Relaxed point defects in BiSbSe3 (Pnma)

Each is one defect in a periodic cell, named by the atoms that it adds and removes. Nearby atoms may have rearranged, and its site needn't be the most stable one. Unless it was free, the lattice is the bulk crystal's, which may come from another functional.

Sb in place of one Se atom (Bi12Sb13Se35, charge +3), loosely relaxed in HSE06:
60
Lattice="0 0 11.5805 11.8996 0 0 0 12.1929 0" pbc="T T T"
Sb 7.661 3.225 0.457
Sb 7.701 7.252 0.503
Sb 7.578 11.351 0.583
Se 1.502 7.039 0.722
Se 1.391 2.905 0.786
Se 1.448 11.299 0.846
Se 5.315 3.083 1.507
Se 5.305 7.141 1.486
Bi 11.479 1.04 1.721
Se 5.143 10.94 1.78
Bi 0.047 5.04 1.912
Bi 0.043 9.06 2.082
Se 8.406 1.069 2.236
Se 8.434 5.152 2.212
Se 8.413 9.238 2.225
Sb 3.099 0.304 2.473
Se 2.544 8.928 3.447
Se 2.428 5.102 3.595
Bi 6.134 5.109 3.818
Bi 6.201 1.063 4.09
Bi 6.195 9.12 4.058
Se 11.469 11.215 4.225
Se 11.262 3.007 4.339
Se 11.259 7.114 4.335
Sb 2.042 11.052 4.915
Se 7.501 3.135 5.24
Sb 1.786 7.102 5.248
Se 7.526 7.051 5.247
Se 7.53 11.215 5.284
Sb 1.648 3.324 5.458
Sb 10.234 1.079 6.298
Sb 10.111 5.103 6.299
Sb 10.267 9.138 6.307
Se 4.394 1.01 6.422
Se 4.399 5.071 6.446
Se 4.409 9.093 6.488
Se 0.687 5.048 7.217
Se 0.679 1.041 7.332
Se 0.722 9.157 7.333
Bi 5.732 3.068 7.737
Bi 5.78 7.086 7.762
Bi 5.702 11.174 7.801
Se 9.464 3.053 8.016
Se 9.558 7.099 8.001
Se 9.472 11.152 8.005
Bi 11.807 11.179 9.334
Se 3.377 3.086 9.357
Se 3.428 7.073 9.371
Se 3.357 11.204 9.358
Bi 11.77 3.045 9.627
Bi 11.824 7.2 9.792
Se 6.559 1.035 10.094
Se 6.569 5.09 10.135
Se 6.512 9.188 10.142
Se 10.279 1.018 10.797
Sb 4.133 1.11 10.912
Se 10.39 5.121 10.933
Sb 4.107 9.044 11.03
Se 10.5 9.229 11.005
Sb 4.226 5.114 11.214

Sb in place of one Se atom (Bi12Sb13Se35, charge +2, atomic moments summing to 0.5 μB), relaxed in HSE06:
60
Lattice="0 0 11.5805 11.8996 0 0 0 12.1929 0" pbc="T T T"
Sb 7.674 3.093 0.429
Sb 7.718 11.166 0.433
Sb 7.742 7.118 0.483
Se 1.527 7.104 0.722
Se 1.409 2.978 0.767
Se 1.597 11.418 1.058
Se 5.336 3.044 1.498
Se 5.362 7.118 1.471
Se 5.366 11.15 1.492
Bi 11.537 1.103 1.802
Bi 0.055 5.104 1.894
Bi 0.117 9.119 2.13
Se 8.462 1.005 2.151
Se 8.462 5.084 2.184
Se 8.507 9.137 2.174
Sb 2.785 0.519 2.995
Se 2.418 5.158 3.575
Se 2.522 9.076 3.559
Bi 6.167 5.099 3.82
Bi 6.225 9.157 3.845
Bi 6.21 1.034 3.885
Se 11.203 3.048 4.284
Se 11.271 7.165 4.346
Se 11.29 11.164 4.308
Se 7.487 3.093 5.193
Se 7.502 7.112 5.179
Sb 1.816 11.113 5.189
Se 7.508 11.202 5.206
Sb 1.624 3.302 5.342
Sb 1.795 7.135 5.265
Se 4.368 0.97 6.33
Sb 10.175 1.067 6.301
Sb 10.092 5.084 6.314
Sb 10.195 9.108 6.315
Se 4.41 5.037 6.399
Se 4.436 9.075 6.393
Se 0.693 5.008 7.145
Se 0.661 1.043 7.255
Se 0.64 9.118 7.378
Bi 5.698 3.001 7.702
Bi 5.766 7.071 7.719
Bi 5.677 11.151 7.706
Se 9.483 3.063 8.033
Se 9.542 7.036 8.037
Se 9.465 11.196 8.02
Se 3.409 3.029 9.392
Se 3.459 7.092 9.377
Se 3.4 11.174 9.4
Bi 11.817 11.206 9.357
Bi 11.825 3.081 9.663
Bi 11.863 7.2 9.772
Se 6.59 1 10.073
Se 6.576 5.045 10.073
Se 6.585 9.139 10.056
Se 10.365 1.069 10.827
Se 10.414 5.123 10.938
Se 10.569 9.252 10.974
Sb 4.216 1.005 11.055
Sb 4.217 5.064 11.099
Sb 4.232 9.09 11.078

Sb in place of one Se atom (Bi12Sb13Se35, charge +1), relaxed in HSE06:
60
Lattice="0 0 11.5805 11.8996 0 0 0 12.1929 0" pbc="T T T"
Sb 7.689 3.104 0.442
Sb 7.749 11.195 0.419
Sb 7.753 7.147 0.483
Se 1.425 3.004 0.69
Se 1.535 7.096 0.698
Se 1.683 11.506 1.189
Se 5.367 7.154 1.45
Se 5.345 3.071 1.507
Se 5.402 11.198 1.468
Bi 11.618 1.15 1.8
Bi 0.064 5.107 1.845
Se 8.472 1.02 2.15
Bi 0.205 9.143 2.143
Se 8.457 5.117 2.187
Se 8.5 9.167 2.177
Sb 2.776 0.675 3.292
Se 2.417 5.027 3.537
Se 2.542 9.016 3.633
Bi 6.164 1.041 3.806
Bi 6.158 5.124 3.834
Bi 6.21 9.188 3.84
Se 11.113 3.053 4.265
Se 11.265 7.131 4.329
Se 11.315 11.131 4.359
Sb 1.637 2.955 5.056
Se 7.455 3.105 5.161
Se 7.503 7.156 5.165
Se 7.483 11.226 5.2
Sb 1.751 6.956 5.304
Sb 1.838 11.038 5.267
Se 4.354 1.007 6.332
Sb 10.16 1.036 6.294
Sb 10.121 5.064 6.347
Sb 10.184 9.106 6.307
Se 4.42 5.097 6.403
Se 4.441 9.1 6.415
Se 0.66 4.976 7.19
Se 0.639 1.019 7.257
Se 0.62 9.058 7.389
Bi 5.692 3.039 7.693
Bi 5.804 7.095 7.72
Bi 5.677 11.177 7.703
Se 9.444 3.024 8.031
Se 9.457 11.179 8.026
Se 9.467 7.07 8.051
Se 3.417 3.065 9.391
Se 3.481 7.128 9.372
Se 3.405 11.207 9.412
Bi 11.795 11.164 9.399
Bi 11.809 3.069 9.59
Bi 11.803 7.147 9.671
Se 6.591 9.18 10.046
Se 6.593 1.042 10.071
Se 6.582 5.07 10.069
Se 10.382 1.037 10.838
Se 10.389 5.082 10.916
Se 10.573 9.222 10.991
Sb 4.225 1.026 11.078
Sb 4.213 5.107 11.078
Sb 4.245 9.127 11.086

Sb in place of one Se atom (Bi12Sb13Se35, atomic moments summing to 0.6 μB), loosely relaxed in HSE06:
60
Lattice="0 0 11.5805 11.8996 0 0 0 12.1929 0" pbc="T T T"
Sb 7.724 3.079 0.486
Sb 7.713 7.13 0.505
Sb 7.731 11.183 0.488
Se 1.501 7.08 0.649
Se 1.481 2.998 0.678
Se 1.503 11.185 0.709
Se 5.353 3.051 1.496
Se 5.331 7.12 1.479
Se 5.361 11.193 1.501
Bi 11.893 1.013 1.91
Bi 0.101 5.07 1.912
Bi 0.119 9.126 1.93
Se 8.491 1.022 2.191
Se 8.447 5.093 2.218
Se 8.453 9.144 2.217
Sb 2.727 0.986 3.403
Se 2.449 5.096 3.562
Se 2.47 9.084 3.561
Bi 6.16 1.041 3.809
Bi 6.132 5.104 3.857
Bi 6.136 9.175 3.857
Se 11.229 3.056 4.3
Se 11.232 7.113 4.339
Se 11.273 11.162 4.32
Sb 1.741 3.049 5.167
Se 7.468 3.097 5.17
Se 7.467 7.145 5.161
Sb 1.801 11.131 5.177
Se 7.473 11.198 5.17
Sb 1.721 7.09 5.277
Sb 10.193 1.027 6.318
Sb 10.147 5.096 6.338
Sb 10.175 9.162 6.336
Se 4.418 0.98 6.39
Se 4.427 5.056 6.433
Se 4.432 9.104 6.434
Se 0.659 1.016 7.298
Se 0.62 5.103 7.322
Se 0.626 9.108 7.353
Bi 5.755 3.022 7.718
Bi 5.79 7.084 7.731
Bi 5.756 11.152 7.719
Se 9.439 3.033 8.023
Se 9.396 7.119 8.028
Se 9.455 11.202 8.035
Se 3.451 3.037 9.38
Se 3.47 7.11 9.377
Se 3.456 11.183 9.382
Bi 11.777 3.069 9.59
Bi 11.737 7.126 9.597
Bi 11.785 11.186 9.59
Se 6.595 1.015 10.094
Se 6.588 5.068 10.082
Se 6.589 9.151 10.087
Se 10.394 1.045 10.9
Se 10.386 5.087 10.942
Se 10.404 9.193 10.947
Sb 4.224 1.002 11.088
Sb 4.216 5.065 11.078
Sb 4.217 9.125 11.078

Sb in place of one Se atom (Bi12Sb13Se35, charge -1), relaxed in HSE06:
60
Lattice="0 0 11.5805 11.8996 0 0 0 12.1929 0" pbc="T T T"
Sb 7.722 3.069 0.507
Sb 7.696 7.131 0.507
Sb 7.725 11.195 0.505
Se 1.481 3.033 0.614
Se 1.486 7.07 0.635
Se 1.489 11.116 0.623
Se 5.332 3.047 1.491
Se 5.311 7.115 1.477
Se 5.337 11.193 1.488
Bi 0.119 5.056 1.917
Bi 0.124 9.116 1.916
Bi 0.177 0.989 2.013
Se 8.465 1.021 2.204
Se 8.427 5.091 2.23
Se 8.426 9.146 2.227
Sb 2.718 1.007 3.436
Se 2.45 5.093 3.569
Se 2.458 9.102 3.566
Bi 6.122 1.044 3.811
Bi 6.101 9.173 3.848
Bi 6.099 5.108 3.85
Se 11.3 3.05 4.339
Se 11.238 7.111 4.312
Se 11.307 11.167 4.338
Se 7.453 3.104 5.138
Se 7.446 7.148 5.145
Se 7.458 11.186 5.143
Sb 1.83 11.146 5.24
Sb 1.82 3.033 5.256
Sb 1.708 7.088 5.285
Sb 10.202 1.044 6.297
Sb 10.132 5.1 6.328
Sb 10.143 9.18 6.327
Se 4.478 0.98 6.44
Se 4.439 5.044 6.445
Se 4.436 9.114 6.447
Se 0.658 1.019 7.3
Se 0.572 5.147 7.359
Se 0.581 9.092 7.356
Bi 5.807 3.026 7.741
Bi 5.787 7.083 7.736
Bi 5.809 11.14 7.733
Se 9.407 3.052 7.991
Se 9.341 7.129 8.022
Se 9.417 11.2 7.997
Se 3.478 3.036 9.36
Se 3.456 7.105 9.365
Se 3.48 11.173 9.363
Bi 11.725 3.062 9.638
Bi 11.682 7.133 9.583
Bi 11.729 11.208 9.631
Se 6.597 1.014 10.104
Se 6.584 5.077 10.097
Se 6.586 9.135 10.097
Se 10.347 1.048 10.877
Se 10.34 5.089 10.948
Se 10.347 9.206 10.951
Sb 4.214 0.99 11.076
Sb 4.2 5.052 11.072
Sb 4.202 9.123 11.071
